Relaxed structures: Fm-3m Cu(110) on P4/mmm MnIr(110)

3 cells of Cu(110) on 2 of MnIr(110), with [001] along [001]; the film is strained by +1.9% and +0.8% in the plane and −0.6% along its normal. The learned potential PET-MAD placed the film on the substrate, for up to three pairs of terminations. DFT then relaxed up to 6 Å on each side of the interface, with the rest of the substrate held and the rest of the film rigid, and the same atoms of each slab alone.

The interface (Cu30Ir12Mn12), relaxed in r2SCAN+rVV10:
54
Lattice="3.5982 0 0 0 7.7169 0 0 0 35.84" pbc="T T F"
Ir 1.799 0 6.548
Mn 0 1.929 6.548
Ir 1.799 3.859 6.548
Mn 0 5.788 6.548
Mn 0 0 8.477
Ir 1.799 1.929 8.477
Mn 0 3.859 8.477
Ir 1.799 5.788 8.477
Ir 1.799 0 10.407
Mn 0 1.929 10.407
Ir 1.799 3.859 10.407
Mn 0 5.788 10.407
Mn 3.598 0.002 12.328
Ir 1.799 1.943 12.321
Ir 1.799 5.777 12.32
Mn 3.598 3.859 12.365
Ir 1.798 0.003 14.218
Mn 3.597 1.944 14.258
Ir 1.798 3.862 14.33
Mn 3.598 5.778 14.255
Ir 1.798 1.877 16.11
Ir 1.798 5.848 16.101
Mn 3.596 0.005 16.224
Mn 3.595 3.861 16.498
Cu 1.796 0.029 18.091
Cu 1.795 2.685 18.36
Cu 1.795 5.12 18.372
Cu 3.594 1.316 19.366
Cu 3.594 6.489 19.38
Cu 3.594 3.902 19.522
Cu 1.795 0.049 20.633
Cu 1.795 2.614 20.76
Cu 1.795 5.199 20.767
Cu 3.594 1.32 21.924
Cu 3.594 6.498 21.929
Cu 3.594 3.907 21.988
Cu 1.795 0.051 23.179
Cu 1.795 2.615 23.214
Cu 1.795 5.202 23.216
Cu 3.594 1.336 24.458
Cu 3.594 3.909 24.458
Cu 3.594 6.481 24.458
Cu 1.795 0.05 25.685
Cu 1.795 2.623 25.685
Cu 1.795 5.195 25.685
Cu 3.595 1.337 26.909
Cu 3.595 3.91 26.909
Cu 3.595 6.482 26.909
Cu 1.794 0.048 28.204
Cu 1.794 2.62 28.204
Cu 1.794 5.192 28.204
Cu 3.593 1.332 29.317
Cu 3.593 3.904 29.317
Cu 3.593 6.476 29.317

The strained slab of Fm-3m Cu(110) alone (Cu30), relaxed in r2SCAN+rVV10:
30
Lattice="3.5982 0 0 0 7.7169 0 0 0 24" pbc="T T F"
Cu 1.8 0.047 6.494
Cu 1.8 2.619 6.494
Cu 1.8 5.191 6.494
Cu 0.001 1.333 7.6
Cu 0.001 3.906 7.6
Cu 0.001 6.478 7.6
Cu 1.8 0.048 8.896
Cu 1.8 2.62 8.896
Cu 1.8 5.192 8.896
Cu 0.001 1.334 10.126
Cu 0.001 3.906 10.126
Cu 0.001 6.479 10.126
Cu 1.8 0.048 11.367
Cu 1.8 2.62 11.367
Cu 1.8 5.192 11.367
Cu 0.001 1.334 12.619
Cu 0.001 3.906 12.619
Cu 0.001 6.479 12.619
Cu 1.8 0.048 13.847
Cu 1.8 2.62 13.847
Cu 1.8 5.193 13.847
Cu 0.001 1.335 15.07
Cu 0.001 3.907 15.07
Cu 0.001 6.479 15.07
Cu 1.799 0.045 16.365
Cu 1.799 2.618 16.365
Cu 1.799 5.19 16.365
Cu 3.597 1.33 17.478
Cu 3.597 3.902 17.478
Cu 3.597 6.474 17.478
